Relaxed crystal structures

NiGa3S6 (P1), relaxed in r2SCAN:
{"group": "P1", "cell": {"a": 6.429, "b": 6.422, "c": 7.08, "alpha": 117.32, "beta": 116.96, "gamma": 59.32}, "sites": [["Ni", "1a", 0.917, 0.083, 0], ["Ga", "1a", 0.2303, 0.4311, -0.0057], ["Ga", "1a", 0.0448, 0.9301, 0.4854], ["Ga", "1a", 0.4147, 0.2343, 0.492], ["S", "1a", 0.0191, 0.2291, 0.3742], ["S", "1a", 0.3677, 0.549, 0.3779], ["S", "1a", 0.6887, 0.8696, 0.3457], ["S", "1a", 0.1936, 0.048, 0.8674], ["S", "1a", 0.5415, 0.3734, 0.8756], ["S", "1a", 0.8665, 0.7357, 0.8747]]}

NiV3S6 (C2/c), relaxed in r2SCAN:
{"group": "C2/c", "cell": {"a": 5.894, "b": 10.072, "c": 11.237, "beta": 90.07}, "sites": [["Ni", "4e", 0, 0.3432, 0.25], ["V", "4a", 0, 0, 0], ["V", "8f", 0.0082, 0.3197, 0.5118], ["S", "8f", 0.161, 0.1681, 0.3726], ["S", "8f", 0.161, 0.4988, 0.3827], ["S", "8f", 0.1735, 0.1614, 0.8746]]}

NiV3S6 (C2/m), relaxed in r2SCAN:
{"group": "C2/m", "cell": {"a": 17.547, "b": 3.392, "c": 8.012, "beta": 135.48}, "sites": [["Ni", "2a", 0, 0, 0], ["V", "4i", 0.1822, 0, 0.5205], ["V", "2d", 0, 0.5, 0.5], ["S", "4i", 0.1905, 0, 0.2366], ["S", "4i", 0.5331, 0, 0.2561], ["S", "4i", 0.8644, 0, 0.2635]]}

NiV3S6 (C2/m), relaxed in r2SCAN:
{"group": "C2/m", "cell": {"a": 17.782, "b": 3.346, "c": 8.277, "beta": 135.73}, "sites": [["V", "2a", 0, 0, 0], ["V", "4i", 0.1791, 0, 0.5123], ["Ni", "2d", 0, 0.5, 0.5], ["S", "4i", 0.1911, 0, 0.241], ["S", "4i", 0.5323, 0, 0.2558], ["S", "4i", 0.877, 0, 0.2993]]}

NiFe3S6 (Cm), relaxed in r2SCAN:
{"group": "Cm", "cell": {"a": 15.205, "b": 3.487, "c": 6.812, "beta": 102.33}, "sites": [["Fe", "2a", 0.0905, 0, 0.795], ["Fe", "2a", 0.917, 0, 0.2054], ["Fe", "2a", 0.3417, 0, 0.6786], ["Ni", "2a", 0.6644, 0, 0.3234], ["S", "2a", 0.1709, 0, 0.1001], ["S", "2a", 0.832, 0, 0.9054], ["S", "2a", 0.5091, 0, 0.2572], ["S", "2a", 0.4963, 0, 0.7345], ["S", "2a", 0.8267, 0, 0.4194], ["S", "2a", 0.175, 0, 0.5636]]}

NiMn3S6 (P-31c), relaxed in r2SCAN:
{"group": "P-31c", "cell": {"a": 5.953, "c": 11.121}, "sites": [["Ni", "2c", "1/3", "2/3", 0.25], ["Mn", "2b", 0, 0, 0], ["Mn", "4f", "1/3", "2/3", -0.011], ["S", "12i", 0.3316, -0.014, 0.3794]]}

NiMn3S6 (C2/m), relaxed in r2SCAN:
{"group": "C2/m", "cell": {"a": 17.851, "b": 3.429, "c": 8.295, "beta": 137.38}, "sites": [["Ni", "2a", 0, 0, 0], ["Mn", "4i", 0.172, 0, 0.5044], ["Mn", "2d", 0, 0.5, 0.5], ["S", "4i", 0.1929, 0, 0.2542], ["S", "4i", 0.528, 0, 0.2441], ["S", "4i", 0.8657, 0, 0.2786]]}

NiSn3S6 (C2/m), relaxed in r2SCAN:
{"group": "C2/m", "cell": {"a": 18.903, "b": 3.711, "c": 7.579, "beta": 121.54}, "sites": [["Ni", "2a", 0, 0, 0], ["Sn", "4i", 0.3364, 0, -0.018], ["Sn", "2c", 0, 0, 0.5], ["S", "4i", 0.1487, 0, 0.2193], ["S", "4i", 0.4943, 0, 0.2126], ["S", "4i", 0.8256, 0, 0.2185]]}
